Relaxed point defects in Sc2Mo3O12 (Pbcn)

Each is one defect in a periodic cell, named by the atoms that it adds and removes. Nearby atoms may have rearranged, and its site needn't be the most stable one. Unless it was free, the lattice is the bulk crystal's, which may come from another functional.

O in place of one Mo atom (Mo11O49Sc8, charge +2, atomic moments summing to 1.7 μB), loosely relaxed in r2SCAN:
68
Lattice="0 9.5914 0 0 0 9.6862 13.296 0 0" pbc="T T T"
O 10.231 3.027 0.157
O 9.878 7.997 0.204
Sc 1.595 2.344 0.321
Sc 5.139 7.186 0.292
O 7.067 7.842 0.752
O 8.436 0.781 0.933
O 13.045 3.159 0.936
O 11.446 5.545 0.905
O 7.467 3.612 1.151
Mo 11.419 3.809 1.198
O 12.535 8.489 1.242
Mo 8.573 8.637 1.199
O 1.339 0.814 1.717
O 5.385 5.529 1.66
O 4.435 8.276 1.964
O 3.141 2.712 2.307
Mo 6.624 4.518 2.393
Mo 0.079 9.411 2.473
O 11.013 3.516 2.894
O 8.884 8.325 2.909
O 2.879 3.667 3.112
O 7.785 5.549 3.214
O 12.272 0.945 3.273
O 5.872 3.385 3.544
O 0.574 5.027 3.598
O 0.802 8.307 3.641
Mo 4.639 8.501 3.691
O 0.388 3.859 3.859
O 4.531 0.636 4.067
O 6.231 7.925 4.147
O 3.378 3.609 4.293
Sc 8.186 7.149 4.502
Sc 11.474 2.382 4.561
O 3.394 7.578 4.568
O 9.714 1.609 4.974
O 10.088 6.465 5.021
Sc 5.154 2.277 5.168
Sc 1.532 7.371 5.368
O 12.903 6.598 5.585
O 6.944 1.478 5.656
O 11.527 4.08 5.734
O 8.549 8.716 5.849
Mo 11.375 5.826 6.024
O 7.377 6.015 6.045
Mo 8.537 0.853 6.07
O 12.498 1.33 6.052
O 5.434 3.942 6.39
O 1.263 8.953 6.562
O 4.294 1.354 6.824
O 2.173 6.056 6.844
Mo 6.62 4.965 7.225
Mo 13.258 0.338 7.284
O 8.925 1.227 7.735
O 11.056 6.145 7.724
O 7.88 3.958 7.944
O 12.091 8.858 8.015
Mo 4.734 1.006 8.504
O 0.671 1.382 8.513
O 5.835 5.937 8.463
Mo 1.936 5.831 8.592
O 4.881 8.86 8.743
O 6.271 1.77 8.882
O 1.967 4.122 9.05
O 0.388 6.542 9.015
Sc 8.263 2.423 9.342
Sc 11.718 7.241 9.403
O 3.189 6.636 9.505
O 3.47 1.644 9.558

O in place of one Mo atom (Mo11O49Sc8, charge +4), loosely relaxed in r2SCAN:
68
Lattice="0 9.5914 0 0 0 9.6862 13.296 0 0" pbc="T T T"
O 3.566 1.625 0.01
O 9.932 7.897 0.147
Sc 5.217 7.179 0.245
Sc 1.754 2.351 0.367
O 10.15 2.993 0.512
O 11.502 5.457 0.61
O 12.977 3.03 0.735
O 7.132 7.801 0.747
O 8.519 0.699 0.956
O 7.345 3.498 1.22
Mo 11.504 3.826 1.171
Mo 8.651 8.552 1.189
O 12.504 8.446 1.361
O 5.371 5.562 1.634
O 1.271 0.826 1.743
O 4.483 8.354 1.881
Mo 6.519 4.482 2.417
O 3.007 2.769 2.514
Mo 0.014 9.47 2.528
O 8.992 8.18 2.882
O 12.161 1.066 3.205
O 11.529 3.927 3.174
O 12.957 4.491 3.239
O 7.73 5.456 3.253
O 2.569 3.566 3.42
O 12.931 5.805 3.502
O 5.672 3.415 3.566
Mo 4.689 8.538 3.605
O 0.694 8.442 3.791
O 4.514 0.639 4.054
O 6.29 7.978 4.055
Sc 8.129 7.114 4.467
O 3.454 7.547 4.467
O 3.1 3.464 4.59
Sc 11.465 2.219 4.734
O 10.148 6.34 4.936
O 9.686 1.559 5.006
O 13.148 6.003 4.977
Sc 5.118 2.279 5.21
Sc 1.694 7.354 5.285
O 6.892 1.368 5.681
O 8.573 8.648 5.848
Mo 11.415 5.67 5.876
O 12.703 1.37 6.044
O 11.263 3.937 5.952
Mo 8.491 0.78 6.104
O 7.526 5.959 6.066
O 5.557 3.9 6.441
O 1.307 8.838 6.575
O 1.926 6.01 6.809
O 4.212 1.4 6.88
Mo 0.153 0.37 7.307
Mo 6.748 4.93 7.256
O 11.488 6.367 7.452
O 8.885 1.175 7.761
O 7.979 3.932 8.044
O 12.231 9.027 8.134
O 0.984 1.399 8.446
O 5.95 5.944 8.446
Mo 4.736 0.996 8.517
Mo 1.927 5.854 8.6
O 4.901 8.857 8.697
O 6.288 1.739 8.851
O 1.951 4.165 9.14
O 0.48 6.649 9.197
O 3.291 6.643 9.33
Sc 8.175 2.345 9.404
Sc 11.822 7.393 9.386

O in place of one Mo atom (Mo11O49Sc8, charge -2), loosely relaxed in r2SCAN:
68
Lattice="0 9.5914 0 0 0 9.6862 13.296 0 0" pbc="T T T"
O 3.549 1.729 0.006
O 10.144 3.179 0.126
O 9.859 7.931 0.091
Sc 5.09 7.305 0.319
Sc 1.56 2.292 0.432
O 12.996 3.245 0.671
O 7.071 7.969 0.665
O 8.551 0.812 0.885
O 11.389 5.604 1.07
Mo 8.632 8.649 1.117
O 7.428 3.635 1.187
Mo 11.419 3.853 1.164
O 1.075 0.68 1.411
O 12.492 8.429 1.383
O 5.458 5.688 1.648
O 4.415 8.387 1.961
O 2.682 3.407 2.41
Mo 6.628 4.621 2.411
Mo 13.216 9.571 2.693
O 11.146 3.372 2.823
O 8.921 8.249 2.808
O 7.83 5.613 3.223
O 11.502 0.343 3.26
O 0.25 1.618 3.64
O 5.835 3.586 3.594
O 2.175 3.714 3.601
O 1.975 5.535 3.695
O 0.772 8.39 3.693
Mo 4.718 8.654 3.686
O 4.665 0.806 4.012
O 6.309 8.013 4.068
Sc 11.783 2.039 4.388
Sc 8.295 7.228 4.522
O 3.03 3.39 4.636
O 3.523 7.847 4.668
O 9.65 1.819 4.962
Sc 1.585 6.945 4.982
Sc 4.886 2.53 5.121
O 10.043 6.37 5.128
O 12.907 6.431 5.505
O 6.858 1.744 5.608
O 11.575 3.933 5.656
O 8.468 8.918 5.704
Mo 8.452 1.076 5.978
Mo 11.424 5.648 6.026
O 7.34 6.156 6.052
O 12.397 1.096 6.155
O 5.392 4.1 6.465
O 1.241 8.744 6.477
O 2.186 5.996 6.831
O 4.248 1.519 6.881
Mo 6.622 5.091 7.246
Mo 0.112 0.208 7.289
O 8.854 1.37 7.681
O 11.241 5.956 7.747
O 7.869 4.066 7.962
O 12.294 8.788 8.21
O 0.969 1.36 8.346
Mo 4.717 1.115 8.537
O 5.88 6.062 8.506
Mo 1.986 5.769 8.566
O 4.855 8.954 8.723
O 6.279 1.833 8.907
O 2.083 4.067 8.979
O 0.435 6.398 9.089
Sc 8.27 2.479 9.332
O 3.258 6.63 9.447
Sc 11.889 7.304 9.588

O in place of one Mo atom (Mo11O49Sc8, charge -4), loosely relaxed in r2SCAN:
68
Lattice="0 9.5914 0 0 0 9.6862 13.296 0 0" pbc="T T T"
O 10.144 3.092 0.042
Sc 5.26 7.261 0.331
O 8.659 0.578 0.552
Sc 1.699 2.664 0.555
O 12.907 3.034 0.674
O 7.079 7.939 0.682
O 11.404 5.479 1.045
Mo 8.913 8.432 0.953
O 10.775 8.504 1.116
O 7.507 3.399 1.151
Mo 11.376 3.716 1.157
O 5.585 5.522 1.543
O 1.886 4.423 1.697
O 4.383 8.217 2.006
Mo 6.758 4.474 2.329
O 2 2.066 2.383
O 8.748 8.133 2.748
O 11.039 3.201 2.798
O 7.987 5.431 3.14
O 12.758 8.805 3.307
Mo 1.887 3.729 3.39
O 5.932 3.502 3.53
O 12.546 0.553 3.73
O 0.739 8.375 3.744
Mo 4.737 8.532 3.7
O 5.01 0.669 3.944
O 0.293 3.329 4.078
O 1.99 5.442 4.104
O 6.186 7.631 4.127
O 3.292 3.125 4.438
Sc 8.246 7.155 4.386
Sc 11.948 2.174 4.527
O 3.435 7.987 4.736
O 9.893 1.559 4.821
Sc 4.995 2.432 5.076
O 10.078 6.511 5.064
Sc 1.497 7.156 5.088
O 7.096 1.837 5.486
O 12.893 6.324 5.513
O 11.274 3.946 5.641
O 8.359 8.845 5.624
Mo 8.594 0.995 5.845
Mo 11.343 5.662 5.98
O 7.447 5.946 5.968
O 12.54 1.488 6.469
O 5.425 3.98 6.477
O 1.069 8.892 6.554
O 4.366 1.313 6.762
O 2.071 6.381 7.013
Mo 6.663 5.002 7.216
Mo 0.013 0.293 7.527
O 9.026 1.323 7.524
O 11.148 5.919 7.708
O 7.863 3.975 7.996
O 12.058 8.825 8.221
O 5.895 6.073 8.381
Mo 4.733 1.074 8.476
O 1.814 4.172 8.71
Mo 1.851 5.941 8.697
O 0.945 1.117 8.794
O 6.349 1.686 8.792
O 4.713 8.942 8.83
Sc 8.332 2.289 9.241
O 0.319 6.635 9.267
O 9.331 7.236 9.305
Sc 11.414 7.198 9.44
O 3.606 1.946 9.501
O 3.258 6.565 9.564

O in place of one Mo atom (Mo11O49Sc8, charge +3, atomic moments summing to 0.9 μB), loosely relaxed in r2SCAN:
68
Lattice="0 9.5914 0 0 0 9.6862 13.296 0 0" pbc="T T T"
O 9.913 7.938 0.147
O 10.221 2.983 0.163
Sc 1.619 2.344 0.333
Sc 5.198 7.2 0.264
O 7.114 7.837 0.765
O 13.029 3.092 0.937
O 11.447 5.485 0.876
O 8.515 0.735 0.951
O 7.439 3.537 1.211
Mo 11.409 3.751 1.192
Mo 8.645 8.588 1.191
O 12.585 8.363 1.344
O 5.42 5.547 1.613
O 1.341 0.786 1.696
O 4.46 8.307 1.931
Mo 6.581 4.49 2.408
O 3.029 2.8 2.463
Mo 0.145 9.368 2.502
O 11.027 3.47 2.91
O 9.014 8.218 2.879
O 12.303 0.866 3.31
O 7.757 5.488 3.26
O 2.568 3.534 3.395
O 0.047 4.64 3.413
O 13.292 5.84 3.526
O 5.74 3.412 3.554
Mo 4.729 8.55 3.638
O 0.97 8.352 3.686
O 4.528 0.665 4.025
O 6.357 8.031 4.038
Sc 11.373 2.229 4.531
Sc 8.19 7.135 4.469
O 3.098 3.423 4.558
O 3.575 7.571 4.599
O 9.596 1.57 4.941
O 10.161 6.382 4.981
Sc 5.114 2.295 5.191
O 13.11 6.387 5.23
Sc 1.765 7.45 5.393
O 6.855 1.373 5.683
O 11.492 3.987 5.706
Mo 11.457 5.722 5.909
O 8.578 8.658 5.861
O 7.458 6.003 6.04
Mo 8.469 0.794 6.082
O 12.415 1.305 6.093
O 5.486 3.944 6.404
O 1.225 8.955 6.567
O 4.225 1.4 6.857
O 2.121 6.065 6.856
Mo 6.676 4.971 7.226
Mo 13.244 0.354 7.318
O 11.364 6.168 7.579
O 8.885 1.207 7.728
O 7.9 3.963 8
O 12.127 8.876 8.123
O 5.875 5.982 8.42
Mo 4.71 1.024 8.519
O 0.721 1.41 8.489
Mo 1.959 5.831 8.623
O 4.855 8.876 8.73
O 6.264 1.758 8.876
O 1.973 4.123 9.07
O 0.44 6.551 9.116
Sc 8.232 2.38 9.367
O 3.246 6.621 9.493
Sc 11.776 7.235 9.461
O 3.491 1.664 9.628

O in place of one Mo atom (Mo11O49Sc8, charge +1, atomic moments summing to 2.5 μB), loosely relaxed in r2SCAN:
68
Lattice="0 9.5914 0 0 0 9.6862 13.296 0 0" pbc="T T T"
O 10.275 3 0.141
O 9.856 7.983 0.194
Sc 5.146 7.19 0.279
Sc 1.704 2.379 0.465
O 7.051 7.902 0.768
O 8.472 0.802 0.917
O 11.432 5.526 0.906
O 13.079 3.172 0.972
O 7.522 3.614 1.134
Mo 11.44 3.791 1.206
Mo 8.578 8.66 1.198
O 12.453 8.391 1.338
O 5.475 5.575 1.635
O 1.255 0.724 1.685
O 4.388 8.257 1.93
O 3.175 2.869 2.099
Mo 6.703 4.551 2.373
Mo 0.034 9.359 2.511
O 11.024 3.494 2.899
O 8.898 8.368 2.908
O 2.823 3.698 3.087
O 7.896 5.585 3.159
O 12.249 0.897 3.34
O 5.99 3.455 3.557
Mo 4.658 8.507 3.646
O 0.477 4.709 3.748
O 0.805 8.278 3.673
O 4.655 0.642 3.968
O 0.355 3.559 4.103
O 6.234 7.852 4.062
O 3.229 3.316 4.316
Sc 8.195 7.163 4.483
Sc 11.462 2.368 4.592
O 3.4 7.683 4.605
O 9.674 1.621 4.925
O 10.123 6.544 5.018
Sc 5.014 2.391 5.055
Sc 1.551 7.415 5.409
O 6.897 1.576 5.623
O 12.936 6.569 5.595
O 11.45 4.102 5.739
O 8.425 8.764 5.809
Mo 8.46 0.907 6.022
Mo 11.378 5.849 6.023
O 7.403 6.002 6.009
O 12.47 1.386 6.148
O 5.431 3.964 6.407
O 1.253 8.995 6.597
O 4.332 1.335 6.753
O 2.182 6.078 6.868
Mo 6.636 4.976 7.207
Mo 13.275 0.397 7.366
O 8.889 1.257 7.688
O 11.06 6.186 7.72
O 7.89 3.971 7.94
O 12.132 8.905 8.13
Mo 4.752 0.989 8.435
O 5.863 5.976 8.434
O 0.717 1.422 8.573
Mo 1.93 5.825 8.61
O 4.903 8.842 8.684
O 6.272 1.768 8.866
O 1.947 4.112 9.024
O 0.383 6.541 9.04
Sc 8.273 2.428 9.319
Sc 11.714 7.238 9.428
O 3.452 1.593 9.455
O 3.195 6.616 9.522

O in place of one Mo atom (Mo11O49Sc8, charge -1, atomic moments summing to 0.7 μB), loosely relaxed in r2SCAN:
68
Lattice="0 9.5914 0 0 0 9.6862 13.296 0 0" pbc="T T T"
O 10.182 3.15 0.123
O 9.841 7.931 0.057
Sc 5.089 7.267 0.317
Sc 1.58 2.378 0.431
O 13.041 3.433 0.507
O 7.051 7.982 0.67
O 8.582 0.803 0.903
O 11.31 5.629 1.049
Mo 11.458 3.88 1.114
Mo 8.623 8.64 1.108
O 7.502 3.628 1.199
O 12.459 8.335 1.384
O 0.618 1.037 1.602
O 5.497 5.658 1.633
O 4.394 8.313 1.988
O 2.82 2.904 2.232
Mo 6.671 4.598 2.411
Mo 13.004 9.477 2.653
O 11.321 3.354 2.791
O 8.947 8.225 2.787
O 11.453 0.417 3.342
O 7.86 5.581 3.257
O 2.309 3.381 3.387
O 1.542 5.968 3.524
O 5.874 3.541 3.564
O 0.689 8.468 3.719
Mo 4.742 8.589 3.703
O 0.332 1.594 3.921
O 4.753 0.734 4.008
O 6.332 7.932 4.068
Sc 11.727 2.204 4.489
O 3.126 3.21 4.459
Sc 8.296 7.218 4.508
O 3.552 7.828 4.74
O 9.701 1.919 5.031
Sc 4.968 2.47 5.114
O 10.097 6.401 5.088
Sc 1.566 7.144 5.098
O 6.904 1.711 5.614
O 8.57 8.941 5.647
O 11.67 4.023 5.656
O 12.879 6.612 5.677
Mo 8.503 1.077 5.993
Mo 11.426 5.73 6.059
O 7.433 6.167 6.107
O 12.443 1.192 6.163
O 5.441 4.113 6.384
O 1.263 8.833 6.526
O 2.171 5.998 6.812
O 4.305 1.508 6.886
Mo 6.646 5.078 7.237
Mo 0.086 0.248 7.326
O 8.863 1.314 7.704
O 11.119 5.987 7.782
O 7.857 4.018 7.967
O 12.252 8.795 8.19
O 0.926 1.327 8.449
Mo 4.728 1.061 8.542
O 5.86 6.025 8.491
Mo 1.971 5.778 8.552
O 4.879 8.902 8.691
O 6.27 1.794 8.982
O 2.13 4.076 8.979
O 0.391 6.376 9.043
Sc 8.267 2.458 9.348
O 3.211 6.676 9.429
Sc 11.795 7.216 9.466
O 3.48 1.604 9.653

O in place of one Mo atom (Mo11O49Sc8, charge -3, atomic moments summing to 0.9 μB), loosely relaxed in r2SCAN:
68
Lattice="0 9.5914 0 0 0 9.6862 13.296 0 0" pbc="T T T"
O 10.166 3.08 0
Sc 5.306 7.265 0.312
Sc 1.707 2.633 0.541
O 8.725 0.588 0.577
O 12.927 3.036 0.663
O 7.117 7.961 0.675
O 11.414 5.46 1.015
Mo 8.94 8.441 0.969
Mo 11.381 3.702 1.122
O 7.529 3.401 1.16
O 10.821 8.468 1.187
O 5.61 5.54 1.53
O 1.998 4.36 1.717
O 4.422 8.29 1.952
Mo 6.752 4.467 2.329
O 1.901 2.014 2.404
O 11.025 3.179 2.769
O 8.741 8.132 2.761
O 7.965 5.416 3.175
O 12.533 0.593 3.406
Mo 1.883 3.649 3.391
O 5.888 3.486 3.497
O 0.627 8.443 3.679
Mo 4.709 8.539 3.665
O 4.968 0.664 3.969
O 0.258 3.304 4.087
O 1.929 5.414 4.101
O 6.139 7.626 4.126
O 12.792 9.036 4.096
O 3.266 3.096 4.445
Sc 8.206 7.158 4.386
Sc 11.864 2.311 4.534
O 3.34 7.972 4.614
O 9.9 1.541 4.82
Sc 5.016 2.436 5.085
O 10.079 6.575 5.064
Sc 1.549 7.021 5.158
O 7.098 1.855 5.474
O 12.885 6.375 5.5
O 11.233 3.991 5.642
O 8.321 8.855 5.621
Mo 8.582 0.994 5.844
Mo 11.328 5.72 5.977
O 7.484 5.947 5.988
O 12.521 1.391 6.306
O 5.43 4.007 6.438
O 1.081 8.828 6.524
O 4.375 1.35 6.784
O 2.156 6.332 7.007
Mo 6.671 5 7.212
Mo 0.018 0.273 7.449
O 9.007 1.307 7.522
O 11.155 5.974 7.696
O 7.844 3.954 8.004
O 12.085 8.839 8.21
O 5.899 6.075 8.368
Mo 4.733 1.049 8.489
O 0.926 1.16 8.683
O 1.836 4.162 8.744
Mo 1.892 5.927 8.712
O 6.347 1.649 8.835
O 4.715 8.906 8.777
Sc 8.327 2.278 9.249
O 0.361 6.632 9.259
O 9.375 7.272 9.313
O 3.592 1.881 9.539
Sc 11.441 7.223 9.468
O 3.275 6.547 9.601

Sc in place of one O atom (Mo12O47Sc9, charge +1, atomic moments summing to 1.8 μB), loosely relaxed in r2SCAN:
68
Lattice="0 9.5914 0 0 0 9.6862 13.296 0 0" pbc="T T T"
O 10.153 2.952 0.334
Sc 5.014 7.286 0.262
Sc 1.648 2.253 0.425
O 13.022 3.167 0.493
O 6.953 7.942 0.651
O 8.428 0.773 0.767
O 11.314 5.453 0.95
Mo 8.521 8.633 1.04
O 0.987 0.43 1.126
O 7.39 3.606 1.152
Mo 11.491 3.716 1.177
O 5.402 5.648 1.546
O 12.131 8.209 1.521
O 4.369 8.366 1.96
Mo 6.559 4.603 2.342
O 2.105 2.806 2.356
Mo 0.034 9.181 2.354
O 8.891 8.301 2.73
O 11.522 3.355 2.91
O 7.725 5.615 3.19
O 1.069 8.11 3.297
O 12.573 0.771 3.422
O 5.672 3.584 3.49
Mo 4.701 8.649 3.666
O 4.615 0.79 4.005
Mo 1.898 3.578 3.958
O 6.308 8.059 4.045
O 1.996 5.3 4.293
Sc 8.232 7.252 4.433
Sc 11.938 2.343 4.692
O 3.531 7.812 4.695
O 9.897 1.844 4.856
O 10.072 6.403 4.935
Sc 5.144 2.457 5.107
Sc 1.606 7.17 5.062
O 0.838 2.67 5.293
O 12.888 6.596 5.413
O 7.037 1.723 5.464
O 8.665 8.949 5.612
O 11.591 4.078 5.772
Mo 8.657 1.099 5.869
Mo 11.397 5.826 5.938
O 7.408 6.214 6.052
O 1.01 8.93 6.139
O 12 1.005 6.338
O 5.476 4.104 6.364
O 3.981 1.736 6.747
Sc 2.197 2.653 6.843
O 2.078 6.406 7.001
Mo 13.256 0.197 7.24
Mo 6.637 5.141 7.209
O 8.964 1.456 7.564
O 11.12 6.227 7.635
O 7.874 4.153 7.992
O 1.002 1.449 8.05
Mo 4.767 1.026 8.408
O 5.765 6.093 8.403
O 12.517 8.723 8.403
O 1.977 3.966 8.496
Mo 1.864 5.786 8.614
O 4.643 8.863 8.644
O 6.311 1.822 8.707
O 0.31 6.258 9.243
Sc 8.226 2.492 9.269
O 3.436 1.8 9.419
Sc 11.626 7.118 9.471
O 3.1 6.423 9.666
O 9.747 7.915 9.671

Sc in place of one O atom (Mo12O47Sc9, charge +3), loosely relaxed in r2SCAN:
68
Lattice="0 9.5914 0 0 0 9.6862 13.296 0 0" pbc="T T T"
O 9.742 7.913 0.041
O 10.177 3.061 0.07
Sc 5.09 7.189 0.348
Sc 1.549 2.377 0.519
O 13.01 3.22 0.617
O 6.966 7.957 0.699
O 8.493 0.784 0.854
O 11.31 5.542 0.873
O 7.449 3.564 1.112
Mo 11.396 3.81 1.088
Mo 8.537 8.634 1.116
O 1.094 0.57 1.233
O 12.225 8.314 1.373
O 5.411 5.542 1.562
O 4.369 8.291 1.984
O 2.211 3.042 2.327
Mo 6.665 4.567 2.321
Mo 0.003 9.292 2.34
O 11.133 3.418 2.787
O 8.882 8.29 2.809
O 7.841 5.631 3.058
O 12.394 0.889 3.293
O 0.963 8.256 3.382
O 5.929 3.554 3.578
Mo 4.69 8.659 3.674
O 4.592 0.83 3.913
Mo 2.246 3.695 3.984
O 6.284 8.06 4.086
O 2.218 5.422 4.155
Sc 11.442 2.301 4.501
Sc 8.18 7.157 4.458
O 3.505 7.891 4.73
O 9.597 1.667 4.837
Sc 5.172 2.425 5.037
O 10.053 6.397 4.985
Sc 1.587 7.233 5.06
O 12.917 6.52 5.267
O 1.615 2.81 5.418
O 11.584 4.011 5.619
O 6.858 1.515 5.716
O 8.52 8.757 5.785
Mo 11.439 5.77 5.86
O 7.203 5.916 5.893
Mo 8.492 0.899 5.998
O 12.215 1.211 6.133
O 1.044 8.915 6.253
O 5.116 3.945 6.527
O 4.111 1.421 6.77
O 2.057 6.317 6.942
Mo 13.283 0.336 7.199
Sc 2.515 2.688 7.222
Mo 6.445 4.99 7.177
O 8.959 1.285 7.638
O 11.271 6.172 7.573
O 7.655 3.95 7.914
O 1.075 1.537 8.097
O 12.339 8.93 8.269
Mo 4.727 0.981 8.448
O 5.771 6.067 8.387
Mo 1.866 5.88 8.617
O 2.019 4.027 8.667
O 6.298 1.599 8.797
O 4.659 8.873 8.753
O 0.334 6.424 9.213
O 3.476 1.898 9.332
Sc 8.271 2.423 9.277
Sc 11.615 7.215 9.362
O 3.125 6.585 9.575

Sc in place of one O atom (Mo12O47Sc9, charge +5), loosely relaxed in r2SCAN:
68
Lattice="0 9.5914 0 0 0 9.6862 13.296 0 0" pbc="T T T"
O 9.735 7.902 0.004
O 3.54 1.936 0.193
Sc 4.978 7.311 0.208
Sc 1.469 2.33 0.441
O 9.978 3.103 0.357
O 12.869 3.06 0.464
O 6.912 7.881 0.531
O 11.426 5.518 0.806
O 8.366 0.702 0.948
Mo 11.389 3.795 1.134
Mo 8.46 8.536 1.055
O 12.327 8.358 1.213
O 7.114 3.369 1.413
O 5.373 5.596 1.449
O 1.079 0.731 1.521
O 4.432 8.317 1.994
O 2.194 3.463 2.072
Mo 6.292 4.509 2.422
Mo 13.24 9.27 2.393
O 8.755 8.047 2.721
O 11.375 3.456 2.882
O 12.227 0.703 3.425
O 7.43 5.401 3.356
O 0.9 8.205 3.402
O 4.893 3.705 3.537
Mo 3.012 3.991 3.504
Mo 4.73 8.699 3.69
O 2.517 5.605 3.772
O 4.678 0.88 3.994
O 6.27 8.026 4.169
Sc 8.209 7.143 4.513
Sc 11.617 2.327 4.572
O 3.486 7.987 4.713
O 10.121 6.345 4.82
O 2.489 3.047 4.904
Sc 1.629 7.161 4.991
O 9.881 1.632 5.21
O 12.99 6.437 5.239
Sc 5.151 2.284 5.375
O 6.975 1.594 5.664
O 11.66 4.004 5.722
Mo 11.457 5.772 5.807
O 8.565 8.769 5.797
Mo 8.555 0.888 6.128
O 13.23 1.607 6.091
O 7.534 6.004 6.125
O 5.425 4.058 6.325
O 1.084 8.604 6.433
O 2.217 6.043 6.728
Sc 1.888 2.58 6.848
O 3.817 1.764 6.989
Mo 0.143 0.207 7.242
Mo 6.589 5.068 7.259
O 11.204 6.263 7.478
O 8.804 1.2 7.826
O 12.097 9.076 8.04
O 7.634 3.994 8.191
O 1.319 1.143 8.293
O 5.696 6.146 8.317
O 1.772 3.823 8.401
Mo 1.86 5.725 8.405
Mo 4.497 1.158 8.652
O 6.134 1.659 8.815
O 4.408 9.018 8.793
O 0.364 6.463 8.85
Sc 11.589 7.208 9.294
Sc 8.134 2.373 9.449
O 3.101 6.333 9.45

Sc in place of one O atom (Mo12O47Sc9, charge -1, atomic moments summing to 1.7 μB), loosely relaxed in r2SCAN:
68
Lattice="0 9.5914 0 0 0 9.6862 13.296 0 0" pbc="T T T"
O 10.137 3.062 0.024
O 2.149 4.277 0.136
O 9.871 7.945 0.13
O 3.119 6.631 0.156
Sc 1.527 2.354 0.345
Sc 5.082 7.22 0.31
O 12.895 3.046 0.689
O 11.41 5.512 0.82
O 7.056 7.794 0.781
O 8.437 0.734 0.881
Mo 11.338 3.774 1.091
O 7.493 3.612 1.181
O 12.623 8.269 1.201
Mo 8.594 8.591 1.151
O 1.223 0.816 1.692
Sc 3.026 5.285 1.685
O 5.08 5.435 1.666
O 4.417 8.174 2.085
Mo 6.562 4.528 2.407
Mo 0.039 9.309 2.429
O 10.913 3.421 2.765
O 8.973 8.322 2.849
O 7.682 5.721 3.119
O 12.053 0.684 3.161
O 2.106 5.698 3.476
O 5.858 3.406 3.58
O 0.85 8.335 3.641
O 0.189 3.152 3.827
Mo 4.737 8.59 3.77
O 4.639 0.741 3.958
Mo 1.816 3.844 3.988
O 6.348 8.043 4.199
Sc 11.679 2.345 4.419
Sc 8.254 7.165 4.467
O 3.206 3.129 4.797
O 10.144 6.38 4.821
O 3.559 7.802 4.816
O 9.781 1.69 4.994
Sc 1.662 6.992 5.132
Sc 5.059 2.381 5.175
O 12.957 6.34 5.4
O 6.956 1.507 5.603
O 11.411 3.967 5.736
O 8.646 8.768 5.784
O 12.622 1.215 5.945
Mo 11.383 5.723 5.892
Mo 8.566 0.919 6.017
O 7.456 6.083 6.071
O 5.528 3.992 6.445
O 1.206 8.691 6.472
O 2.27 5.878 6.723
O 4.283 1.365 6.892
Mo 0.097 0.249 7.2
Mo 6.667 5.052 7.259
O 11.027 6.188 7.553
O 8.874 1.276 7.709
O 7.888 4.051 8.032
O 12.16 8.927 8.053
O 0.946 1.342 8.341
Mo 1.935 5.803 8.511
O 5.787 6.01 8.47
Mo 4.691 1.046 8.568
O 0.277 6.45 8.781
O 4.804 8.891 8.825
O 6.241 1.786 8.915
Sc 11.781 7.194 9.264
Sc 8.199 2.441 9.365
O 3.487 1.748 9.655

Sc in place of one O atom (Mo12O47Sc9, charge -3), loosely relaxed in r2SCAN:
68
Lattice="0 9.5914 0 0 0 9.6862 13.296 0 0" pbc="T T T"
O 10.068 3.156 0.036
O 3.229 6.297 0.046
O 9.739 7.839 0.088
O 3.63 2.4 0.154
Sc 4.97 7.288 0.315
Sc 1.421 2.307 0.364
O 12.78 2.882 0.719
O 11.488 5.511 0.809
O 6.947 7.895 0.795
O 8.524 0.722 0.891
Sc 3.398 4.413 0.87
Mo 11.308 3.777 1.12
Mo 8.539 8.574 1.163
O 7.601 3.507 1.29
O 12.451 8.242 1.277
O 5.286 5.268 1.515
O 1.215 0.664 1.608
O 4.412 8.099 2.162
Mo 6.678 4.486 2.43
Mo 13.273 9.292 2.442
O 10.902 3.494 2.818
O 8.944 8.286 2.859
O 7.752 5.705 3.138
O 12.033 0.73 3.167
Mo 1.989 3.872 3.494
O 0.331 3.086 3.675
O 6.029 3.42 3.667
O 1.738 5.639 3.734
O 0.79 8.349 3.684
Mo 4.755 8.531 3.839
O 4.734 0.691 4.069
O 3.335 3.095 4.327
O 6.362 7.94 4.267
Sc 11.87 2.429 4.394
Sc 8.291 7.182 4.52
O 10.17 6.375 4.865
O 3.537 7.786 4.883
O 9.874 1.792 5.008
Sc 1.617 7.077 5.141
Sc 5.056 2.393 5.235
O 7.035 1.614 5.633
O 12.92 6.536 5.625
O 8.71 8.847 5.727
O 11.572 4.016 5.757
Mo 8.651 1.003 5.996
O 12.674 1.246 5.962
Mo 11.391 5.757 5.981
O 7.58 6.052 6.103
O 5.417 4.13 6.386
O 1.227 8.668 6.512
O 2.308 5.869 6.739
O 4.294 1.554 6.99
Mo 0.086 0.218 7.22
Mo 6.612 5.109 7.254
O 10.949 6.134 7.649
O 8.974 1.319 7.7
O 7.691 4.003 8.119
O 12.097 8.923 8.067
O 1.011 1.214 8.384
Mo 1.8 5.887 8.438
O 5.778 6.188 8.395
Mo 4.591 1.22 8.73
O 0.271 6.641 8.865
O 6.278 1.641 9.076
O 4.44 9.053 9.111
O 1.753 4.161 9.324
Sc 11.664 7.242 9.321
Sc 8.189 2.381 9.351
